Relaxed crystal structures

PbAl12O19 (P63/mmc), relaxed in r2SCAN:
{"group": "P6_3/mmc", "cell": {"a": 5.579, "c": 21.957}, "sites": [["Pb", "2c", "1/3", "2/3", 0.25], ["Al", "2a", 0, 0, 0], ["Al", "2b", 0, 0, 0.25], ["Al", "4f", "1/3", "2/3", 0.5285], ["Al", "4f", "1/3", "2/3", 0.6904], ["Al", "12k", 0.168, 0.336, 0.1085], ["O", "4e", 0, 0, 0.1494], ["O", "4f", "1/3", "2/3", 0.0541], ["O", "6h", 0.8179, 0.6358, 0.25], ["O", "12k", 0.1547, 0.3094, 0.5519], ["O", "12k", 0.4986, 0.9972, 0.1474]]}

Al4O3(AsO4)2 (P-1), relaxed in r2SCAN:
{"group": "P-1", "cell": {"a": 6.187, "b": 6.422, "c": 4.798, "alpha": 106.02, "beta": 97.51, "gamma": 109.08}, "sites": [["Al", "2i", 0.7523, 0.028, 0.0994], ["Al", "2i", 0.3724, 0.7576, 0.343], ["As", "2i", 0.1867, 0.3939, 0.6612], ["O", "1a", 0, 0, 0], ["O", "2i", 0.7932, 0.3624, 0.0642], ["O", "2i", 0.6499, 0.7441, 0.2153], ["O", "2i", 0.4733, 0.0457, 0.26], ["O", "2i", 0.2832, 0.4718, 0.3849], ["O", "2i", 0.1005, 0.7937, 0.4725]]}

Al5O6(AsO4) (P-1), relaxed in r2SCAN:
{"group": "P-1", "cell": {"a": 7.278, "b": 8.006, "c": 5.639, "alpha": 89.81, "beta": 100.65, "gamma": 106.38}, "sites": [["Al", "2i", 0.3231, 0.7184, 0.4548], ["Al", "2i", 0.2921, 0.7045, 0.9622], ["Al", "2i", 0.0899, 0.3837, 0.6404], ["Al", "2i", 0.1184, 0.9137, 0.1796], ["Al", "2i", 0.2974, 0.0677, 0.7134], ["As", "2i", 0.2929, 0.3308, 0.1928], ["O", "2i", 0.1081, 0.144, 0.1416], ["O", "2i", 0.1165, 0.675, 0.1833], ["O", "2i", 0.2777, 0.4571, 0.9538], ["O", "2i", 0.2748, 0.9273, 0.952], ["O", "2i", 0.1001, 0.1611, 0.6759], ["O", "2i", 0.1272, 0.6259, 0.6428], ["O", "2i", 0.2822, 0.4443, 0.4377], ["O", "2i", 0.2934, 0.9399, 0.4616], ["O", "2i", 0.506, 0.2749, 0.2456], ["O", "2i", 0.5132, 0.2467, 0.7588]]}

Al5O6(AsO4) (P1), relaxed in r2SCAN:
{"group": "P1", "cell": {"a": 7.257, "b": 8.048, "c": 5.632, "alpha": 89.62, "beta": 101.32, "gamma": 106.2}, "sites": [["Al", "1a", 0.3176, 0.7029, 0.4553], ["Al", "1a", 0.6795, 0.2983, 0.5456], ["Al", "1a", 0.2919, 0.6865, 0.9312], ["Al", "1a", 0.7078, 0.2919, 0.0357], ["Al", "1a", 0.0898, 0.364, 0.6264], ["Al", "1a", 0.8958, 0.5864, 0.3462], ["Al", "1a", 0.1152, 0.8916, 0.1425], ["Al", "1a", 0.8979, 0.0669, 0.8202], ["Al", "1a", 0.2997, 0.0491, 0.6946], ["As", "1a", 0.7043, 0.9146, 0.2849], ["As", "1a", 0.2926, 0.314, 0.183], ["Al", "1a", 0.7061, 0.6529, 0.802], ["O", "1a", 0.1071, 0.1276, 0.1273], ["O", "1a", 0.8976, 0.8493, 0.8788], ["O", "1a", 0.1217, 0.66, 0.1721], ["O", "1a", 0.8805, 0.2937, 0.8134], ["O", "1a", 0.2775, 0.4401, 0.9434], ["O", "1a", 0.7293, 0.5225, 0.05], ["O", "1a", 0.2826, 0.9099, 0.9344], ["O", "1a", 0.7166, 0.0502, 0.0538], ["O", "1a", 0.1028, 0.1438, 0.6596], ["O", "1a", 0.8967, 0.828, 0.3342], ["O", "1a", 0.1154, 0.6034, 0.6259], ["O", "1a", 0.8757, 0.3428, 0.3547], ["O", "1a", 0.2834, 0.4276, 0.4269], ["O", "1a", 0.7197, 0.5337, 0.5501], ["O", "1a", 0.286, 0.923, 0.4383], ["O", "1a", 0.7041, 0.0307, 0.5317], ["O", "1a", 0.5027, 0.2518, 0.2404], ["O", "1a", 0.4833, 0.711, 0.7433], ["O", "1a", 0.5161, 0.2248, 0.7525], ["O", "1a", 0.4965, 0.7438, 0.2367]]}

AgAl11O17 (P63/mmc), relaxed in r2SCAN:
{"group": "P6_3/mmc", "cell": {"a": 5.595, "c": 22.56}, "sites": [["Ag", "2d", "2/3", "1/3", 0.25], ["Al", "12k", 0.8326, 0.6652, 0.1069], ["Al", "4f", "1/3", "2/3", 0.0247], ["Al", "4f", "1/3", "2/3", 0.1757], ["Al", "2a", 0, 0, 0], ["O", "12k", 0.1572, 0.3144, 0.0498], ["O", "12k", 0.5031, 0.0062, 0.146], ["O", "4f", "2/3", "1/3", 0.0555], ["O", "4e", 0, 0, 0.1413], ["O", "2c", "1/3", "2/3", 0.25]]}

Al9O12(AsO4) (P3), relaxed in r2SCAN:
{"group": "P3", "cell": {"a": 4.791, "c": 13.205}, "sites": [["Al", "1a", 0, 0, 0.088], ["Al", "1b", "1/3", "2/3", 0.0689], ["Al", "1b", "1/3", "2/3", 0.2649], ["Al", "1c", "2/3", "1/3", 0.2254], ["Al", "1c", "2/3", "1/3", 0.4287], ["Al", "1a", 0, 0, 0.3864], ["Al", "1a", 0, 0, 0.587], ["Al", "1b", "1/3", "2/3", 0.5615], ["As", "1c", "2/3", "1/3", 0.7076], ["Al", "1c", "2/3", "1/3", 0.9667], ["O", "1c", "2/3", "1/3", 0.8299], ["O", "3d", 0.3193, -0.0049, 0.0093], ["O", "3d", 0.0279, 0.6726, 0.1724], ["O", "3d", 0.9746, 0.3376, 0.3366], ["O", "3d", 0.6891, -0.0022, 0.5008], ["O", "3d", 0.659, 0.6651, 0.6612]]}

Al17O24(AsO4) (R3), relaxed in r2SCAN:
{"group": "R3", "cell": {"a": 4.778, "c": 65.637}, "sites": [["Al", "3a", 0, 0, 0], ["Al", "3a", 0, 0, 0.0394], ["Al", "3a", 0, 0, 0.0976], ["Al", "3a", 0, 0, 0.1382], ["Al", "3a", 0, 0, 0.1963], ["Al", "3a", 0, 0, 0.2362], ["Al", "3a", 0, 0, 0.3372], ["Al", "3a", 0, 0, 0.3979], ["Al", "3a", 0, 0, 0.4385], ["Al", "3a", 0, 0, 0.4969], ["Al", "3a", 0, 0, 0.5376], ["Al", "3a", 0, 0, 0.6468], ["Al", "3a", 0, 0, 0.6985], ["Al", "3a", 0, 0, 0.739], ["Al", "3a", 0, 0, 0.7973], ["Al", "3a", 0, 0, 0.8379], ["Al", "3a", 0, 0, 0.8979], ["As", "3a", 0, 0, 0.594], ["O", "3a", 0, 0, 0.6183], ["O", "9b", 0.0022, 0.6952, 0.5186], ["O", "9b", 0.0028, 0.308, 0.4197], ["O", "9b", 0.003, 0.308, 0.819], ["O", "9b", 0.0028, 0.6948, 0.1193], ["O", "9b", 0.0043, 0.3111, 0.0203], ["O", "9b", 0.0036, 0.6954, 0.72], ["O", "9b", 0.0087, 0.6699, 0.5838], ["O", "9b", 0.0174, 0.6749, 0.9874], ["O", "9b", 0.0262, 0.356, 0.8849]]}

Al9O12(AsO4) (P21), relaxed in r2SCAN:
{"group": "P2_1", "cell": {"a": 8.276, "b": 4.774, "c": 13.192, "beta": 90}, "sites": [["Al", "2a", 0.2499, -0.0031, 0.1003], ["Al", "2a", 0.7504, 0.5037, 0.101], ["Al", "2a", 0.5832, 0.0017, 0.0626], ["Al", "2a", 0.0832, 0.4981, 0.0616], ["Al", "2a", 0.5881, 0.0068, 0.2605], ["Al", "2a", 0.0791, 0.4941, 0.2572], ["Al", "2a", 0.4227, 0.494, 0.234], ["Al", "2a", 0.9109, 0.0071, 0.2391], ["Al", "2a", 0.7496, 0.5, 0.3699], ["As", "2a", 0.2509, -0.0002, 0.3731], ["O", "2a", 0.2528, 0.0014, 0.4969], ["O", "2a", 0.2499, 0.3057, 0], ["O", "2a", 0.4028, 0.8481, 0.0003], ["O", "2a", 0.0977, 0.8465, 0.0003], ["O", "2a", 0.5807, 0.6954, 0.1636], ["O", "2a", 0.4283, 0.1541, 0.164], ["O", "2a", 0.7376, 0.155, 0.1619], ["O", "2a", 0.0821, 0.1881, 0.1642], ["O", "2a", 0.9324, 0.6608, 0.1638], ["O", "2a", 0.2401, 0.648, 0.1669], ["O", "2a", 0.4153, 0.8248, 0.3283], ["O", "2a", 0.5726, 0.3408, 0.3232], ["O", "2a", 0.2532, 0.3342, 0.3281], ["O", "2a", 0.9207, 0.3218, 0.3242], ["O", "2a", 0.083, 0.833, 0.3296], ["O", "2a", 0.756, 0.8446, 0.3236]]}

CdAl4O7 (C2/c), relaxed in r2SCAN:
{"group": "C2/c", "cell": {"a": 12.627, "b": 8.854, "c": 5.416, "beta": 105.39}, "sites": [["Cd", "4e", 0, 0.7899, 0.25], ["Al", "8f", 0.1578, 0.0835, 0.3161], ["Al", "8f", 0.1226, 0.4383, 0.2386], ["O", "4e", 0, 0.529, 0.25], ["O", "8f", 0.1144, 0.0651, 0.5964], ["O", "8f", 0.1162, 0.2504, 0.1482], ["O", "8f", 0.1961, 0.4461, 0.5714]]}

Al5O6(AsO4) (P2/m), relaxed in r2SCAN:
{"group": "P2/m", "cell": {"a": 8.037, "b": 5.658, "c": 7.879, "beta": 88.67}, "sites": [["Al", "2i", 0, 0.2513, 0], ["Al", "2l", 0.5, 0.2647, 0.5], ["Al", "2n", 0.1351, 0.5, 0.3857], ["Al", "2m", 0.3547, 0, 0.8559], ["As", "2m", 0.2531, 0, 0.2469], ["Al", "2n", 0.2574, 0.5, 0.7452], ["O", "2n", 0.3587, 0.5, 0.4281], ["O", "2m", 0.1357, 0, 0.9272], ["O", "2m", 0.3589, 0, 0.4304], ["O", "2n", 0.1378, 0.5, 0.9356], ["O", "2m", 0.3995, 0, 0.0927], ["O", "2n", 0.0928, 0.5, 0.6079], ["O", "4o", 0.131, 0.2418, 0.2374], ["O", "4o", 0.3819, 0.2469, 0.7205]]}

Al5O6(AsO4) (Pmn21), relaxed in r2SCAN:
{"group": "Pmn2_1", "cell": {"a": 5.597, "b": 8.114, "c": 8.136}, "sites": [["Al", "4b", 0.2426, 0.7254, 0], ["Al", "2a", 0, 0.1078, 0.9185], ["Al", "2a", 0, 0.393, 0.1586], ["Al", "2a", 0, 0.4836, 0.7854], ["As", "2a", 0, 0.9972, 0.2881], ["O", "2a", 0, 0.8816, 0.9625], ["O", "2a", 0, 0.6084, 0.0941], ["O", "2a", 0, 0.1165, 0.4603], ["O", "2a", 0, 0.3737, 0.5997], ["O", "2a", 0, 0.1417, 0.141], ["O", "2a", 0, 0.3353, 0.942], ["O", "4b", 0.245, 0.8819, 0.2823], ["O", "4b", 0.2506, 0.6171, 0.7986]]}
